Relaxed crystal structures

Cs2SrP2O7 (C2/c), relaxed in r2SCAN:
{"group": "C2/c", "cell": {"a": 10.581, "b": 6.079, "c": 13.523, "beta": 106.35}, "sites": [["Cs", "8f", 0.144, 0.2737, 0.6667], ["Sr", "4c", 0.25, 0.25, 0], ["P", "8f", 0.0351, 0.2319, 0.3675], ["O", "4e", 0, 0.3278, 0.25], ["O", "8f", 0.0975, 0.2096, 0.1099], ["O", "8f", 0.1059, 0.0132, 0.3699], ["O", "8f", 0.1208, 0.4144, 0.4281]]}

SrRe2O8 (P-3), relaxed in r2SCAN:
{"group": "P-3", "cell": {"a": 10.649, "c": 6.509}, "sites": [["Sr", "1a", 0, 0, 0], ["Sr", "2d", "1/3", "2/3", 0.2693], ["Re", "6g", 0.3862, 0.2966, 0.2268], ["O", "6g", 0.3266, 0.4188, 0.2524], ["O", "6g", 0.2371, 0.1231, 0.1943], ["O", "6g", 0.4828, 0.3044, 0.4432], ["O", "6g", 0.4982, 0.3423, 0.016]]}

SrRe2O8 (P21/c), relaxed in r2SCAN:
{"group": "P2_1/n", "cell": {"a": 6.279, "b": 10.131, "c": 12.791, "beta": 97.52}, "sites": [["Sr", "4e", 0.3079, 0.2525, 0.1298], ["Re", "4e", 0.7831, 0.5214, 0.1541], ["Re", "4e", 0.7569, 0.1537, 0.9209], ["O", "4e", 0.7091, 0.5885, 0.0307], ["O", "4e", 0.8629, 0.6447, 0.2436], ["O", "4e", 0.5672, 0.437, 0.1933], ["O", "4e", -0.0081, 0.4117, 0.1474], ["O", "4e", 0.7276, 0.9982, 0.8666], ["O", "4e", 0.7139, 0.2689, 0.8205], ["O", "4e", 0.5733, 0.1772, 0.0084], ["O", "4e", 1.0139, 0.172, 0.9859]]}

SrRe2O8 (P4/nnc), relaxed in r2SCAN:
{"group": "P4/nnc", "origin": 1, "cell": {"a": 6.724, "c": 9.745}, "sites": [["Sr", "2a", 0, 0, 0], ["Re", "4d", 0.5, 0, 0.25], ["O", "16k", 0.3076, 0.0829, 0.1476]]}

Sr3Lu(PO4)3 (R3c), relaxed in r2SCAN:
{"group": "R3c", "cell": {"a": 14.408, "c": 9.022}, "sites": [["Lu", "6a", 0, 0, 0.15], ["Sr", "18b", 0.8764, 0.2538, 0.6251], ["P", "18b", 0.1994, 0.1614, 0.4131], ["O", "18b", 0.1061, 0.1239, 0.3015], ["O", "18b", 0.2523, 0.0922, 0.4083], ["O", "18b", 0.1502, 0.1523, 0.569], ["O", "18b", 0.2809, 0.2766, 0.3679]]}

Sr6HgRe12O48 (P422), relaxed in r2SCAN:
{"group": "P422", "cell": {"a": 6.741, "c": 29.234}, "sites": [["Hg", "1c", 0.5, 0.5, 0], ["Sr", "1a", 0, 0, 0], ["Sr", "2g", 0, 0, 0.3336], ["Sr", "2h", 0.5, 0.5, 0.1672], ["Sr", "1d", 0.5, 0.5, 0.5], ["Re", "4i", 0, 0.5, 0.0837], ["Re", "4i", 0, 0.5, 0.2504], ["Re", "4i", 0, 0.5, 0.4168], ["O", "8p", 0.3061, 0.0786, 0.0496], ["O", "8p", 0.1934, 0.4209, 0.1179], ["O", "8p", 0.1924, 0.5819, 0.2163], ["O", "8p", 0.3076, 0.9181, 0.2846], ["O", "8p", 0.3076, 0.0819, 0.3827], ["O", "8p", 0.1924, 0.4181, 0.4509]]}

SrRe2O8 (P4/nbm), relaxed in r2SCAN:
{"group": "P4/nbm", "origin": 1, "cell": {"a": 9.766, "c": 9.73}, "sites": [["Sr", "2a", 0, 0, 0], ["Sr", "2d", 0, 0.5, 0.5], ["Re", "8m", 0.2542, 0.7542, 0.2518], ["O", "8m", 0.3306, 0.8306, 0.3924], ["O", "8m", 0.1351, 0.6351, 0.306], ["O", "16n", 0.378, 0.6751, 0.1536]]}

Sr6HgRe12O48 (P222), relaxed in r2SCAN:
{"group": "P222", "cell": {"a": 20.22, "b": 6.741, "c": 9.744}, "sites": [["Hg", "1e", 0.5, 0.5, 0], ["Sr", "1a", 0, 0, 0], ["Sr", "2i", 0.3326, 0, 0], ["Sr", "1h", 0.5, 0.5, 0.5], ["Sr", "2l", 0.166, 0.5, 0.5], ["Re", "2s", 0, 0.5, 0.2495], ["Re", "4u", 0.3327, 0.5004, 0.2504], ["Re", "2r", 0.5, 0, 0.2498], ["Re", "4u", 0.1662, 0, 0.2503], ["O", "4u", 0.1021, 0.0823, 0.1479], ["O", "4u", 0.9725, 0.3079, 0.1471], ["O", "4u", 0.4353, 0.0785, 0.1477], ["O", "4u", 0.3058, 0.3082, 0.1472], ["O", "4u", 0.2302, 0.9182, 0.1478], ["O", "4u", 0.3592, 0.6948, 0.1489], ["O", "4u", 0.3971, 0.4194, 0.3524], ["O", "4u", 0.5263, 0.1935, 0.3522], ["O", "4u", 0.064, 0.4175, 0.352], ["O", "4u", 0.1935, 0.1921, 0.3528], ["O", "4u", 0.2684, 0.5801, 0.3531], ["O", "4u", 0.1388, 0.8075, 0.3525]]}

Sr6HgRe12O48 (P-3), relaxed in r2SCAN:
{"group": "P-3", "cell": {"a": 10.586, "c": 13.129}, "sites": [["Hg", "1a", 0, 0, 0], ["Sr", "2c", 0, 0, 0.2631], ["Sr", "2d", "1/3", "2/3", 0.3861], ["Sr", "2d", "1/3", "2/3", 0.8857], ["Re", "6g", 0.3857, 0.2973, 0.3654], ["Re", "6g", 0.3903, 0.2976, 0.8577], ["O", "6g", 0.3157, 0.4123, 0.376], ["O", "6g", 0.327, 0.4171, 0.8761], ["O", "6g", 0.2412, 0.1185, 0.3548], ["O", "6g", 0.2442, 0.1247, 0.8296], ["O", "6g", 0.4884, 0.3168, 0.4721], ["O", "6g", 0.4797, 0.2934, 0.9662], ["O", "6g", 0.4956, 0.342, 0.2593], ["O", "6g", 0.511, 0.3578, 0.7575]]}
